Relaxed crystal structures

Bi2O(SeO3)(SeO4) (P-1), relaxed in HSE06+D3:
{"group": "P-1", "cell": {"a": 5.653, "b": 5.771, "c": 10.672, "alpha": 83.83, "beta": 88.73, "gamma": 90.76}, "sites": [["Bi", "2i", 0.2198, 0.1962, 0.0037], ["Bi", "2i", 0.1812, 0.638, 0.2787], ["Se", "2i", 0.6787, 0.2604, 0.2161], ["Se", "2i", 0.7291, 0.7473, 0.4439], ["O", "2i", 0.0876, 0.8812, 0.1077], ["O", "2i", 0.5938, 0.0657, 0.1128], ["O", "2i", 0.9365, 0.3812, 0.1459], ["O", "2i", 0.4909, 0.4777, 0.1627], ["O", "2i", 0.9343, 0.9271, 0.3798], ["O", "2i", 0.4722, 0.8231, 0.3857], ["O", "2i", 0.8116, 0.4959, 0.3981], ["O", "2i", 0.7083, 0.7197, 0.597]]}

Bi2O(SeO3)(SeO4) (C2/c), relaxed in HSE06+D3:
{"group": "C2/c", "cell": {"a": 8.103, "b": 8.013, "c": 21.306, "beta": 93.39}, "sites": [["Bi", "4e", 0, 0.1458, 0.25], ["Bi", "4e", 0, 0.7277, 0.25], ["Bi", "8f", 0.271, 0.8851, 0.3898], ["Se", "8f", 0.2083, 0.4306, 0.3566], ["Se", "8f", 0.4917, 0.2311, 0.4715], ["O", "8f", 0.1011, 0.9362, 0.3042], ["O", "8f", 0.2633, 0.2794, 0.3055], ["O", "8f", 0.2729, 0.6131, 0.3208], ["O", "8f", 0.0037, 0.4406, 0.3313], ["O", "8f", 0.5015, 0.4167, 0.4401], ["O", "8f", 0.326, 0.1349, 0.4421], ["O", "8f", 0.6607, 0.1408, 0.4488], ["O", "8f", 0.4932, 0.2243, 0.5479]]}

Bi2O(SeO3)(SeO4) (P21/c), relaxed in HSE06+D3:
{"group": "P2_1/c", "cell": {"a": 5.578, "b": 5.761, "c": 21.232, "beta": 87.25}, "sites": [["Bi", "4e", 0.2111, 0.0861, 0.2513], ["Bi", "4e", 0.1795, 0.6025, 0.3888], ["Se", "4e", 0.6731, 0.1919, 0.3613], ["Se", "4e", 0.726, 0.7418, 0.4749], ["O", "4e", 0.0867, 0.7697, 0.2983], ["O", "4e", 0.5992, 0.986, 0.3104], ["O", "4e", 0.9474, 0.3056, 0.3282], ["O", "4e", 0.5067, 0.4157, 0.3298], ["O", "4e", 0.9292, 0.9108, 0.4405], ["O", "4e", 0.4619, 0.8047, 0.4497], ["O", "4e", 0.8139, 0.4838, 0.4494], ["O", "4e", 0.7155, 0.74, 0.5516]]}

Bi2O(SeO3)(SeO4) (C2/c), relaxed in HSE06+D3:
{"group": "C2/c", "cell": {"a": 7.914, "b": 8.141, "c": 22.023, "beta": 84.56}, "sites": [["Bi", "8f", 0.2132, 0.0955, 0.249], ["Bi", "8f", 0.9048, 0.3039, 0.3931], ["Se", "8f", 0.4638, 0.2408, 0.3558], ["Se", "8f", 0.2379, 0.5019, 0.4682], ["O", "8f", 0.9885, 0.1603, 0.3084], ["O", "8f", 0.3401, 0.3109, 0.3015], ["O", "8f", 0.6654, 0.2957, 0.3244], ["O", "8f", 0.4692, 0.0403, 0.3327], ["O", "8f", 0.4337, 0.5271, 0.4387], ["O", "8f", 0.1575, 0.3457, 0.4334], ["O", "8f", 0.1434, 0.6738, 0.4516], ["O", "8f", 0.2118, 0.4727, 0.5414]]}

Bi2O(SeO3)(SeO4) (P-1), relaxed in HSE06+D3:
{"group": "P-1", "cell": {"a": 5.754, "b": 5.958, "c": 11.274, "alpha": 111.99, "beta": 87.93, "gamma": 90.03}, "sites": [["Bi", "2i", 0.7465, 0.1665, 0.1307], ["Bi", "2i", 0.2402, 0.5664, 0.104], ["Se", "2i", 0.2037, 0.095, 0.3748], ["Se", "2i", 0.6621, 0.6986, 0.352], ["O", "2i", 0.0042, 0.2611, 0.0044], ["O", "2i", 0.5221, 0.2887, 1.0165], ["O", "2i", 0.9568, 0.1384, 0.3234], ["O", "2i", 0.3986, 0.0218, 0.2565], ["O", "2i", 0.2751, 0.3594, 0.5005], ["O", "2i", 0.2117, 0.8893, 0.4351], ["O", "2i", 0.4777, 0.4774, 0.2877], ["O", "2i", 0.8842, 0.5539, 0.2507]]}

Bi2O(SeO3)2 (P-1), relaxed in HSE06+D3:
{"group": "P-1", "cell": {"a": 5.758, "b": 5.633, "c": 10.673, "alpha": 84.06, "beta": 102.1, "gamma": 86.82}, "sites": [["Bi", "2i", 0.2134, 0.1987, 0.0001], ["Bi", "2i", 0.2837, 0.6496, 0.2905], ["Se", "2i", 0.7544, 0.275, 0.2097], ["Se", "2i", 0.7877, 0.793, 0.4475], ["O", "2i", 0.1362, 0.8823, 0.1157], ["O", "2i", 0.6362, 0.0835, 0.1033], ["O", "2i", 0.9757, 0.3886, 0.1424], ["O", "2i", 0.5376, 0.5005, 0.1565], ["O", "2i", 0.9468, 0.8229, 0.3313], ["O", "2i", 0.5147, 0.9256, 0.3606], ["O", "2i", 0.7268, 0.5064, 0.4541]]}

Bi2O(SeO3)(SeO4) (P-1), relaxed in HSE06+D3:
{"group": "P-1", "cell": {"a": 5.482, "b": 7.892, "c": 8.638, "alpha": 71.38, "beta": 84.54, "gamma": 87.83}, "sites": [["Bi", "2i", 0.196, 0.2713, 0.3752], ["Bi", "2i", 0.2129, 0.3937, 0.883], ["Se", "2i", 0.2155, 0.7234, 0.3339], ["Se", "2i", 0.2356, 0.8946, 0.845], ["O", "2i", 0.0457, 0.9511, 0.7005], ["O", "2i", 0.0754, 0.353, 0.6564], ["O", "2i", 0.0772, 0.4158, 0.1458], ["O", "2i", 0.0767, 0.8172, 0.0254], ["O", "2i", 0.1977, 0.719, 0.5323], ["O", "2i", 0.3781, 0.5336, 0.3368], ["O", "2i", 0.3903, 0.0663, 0.8382], ["O", "2i", 0.426, 0.7307, 0.8326]]}
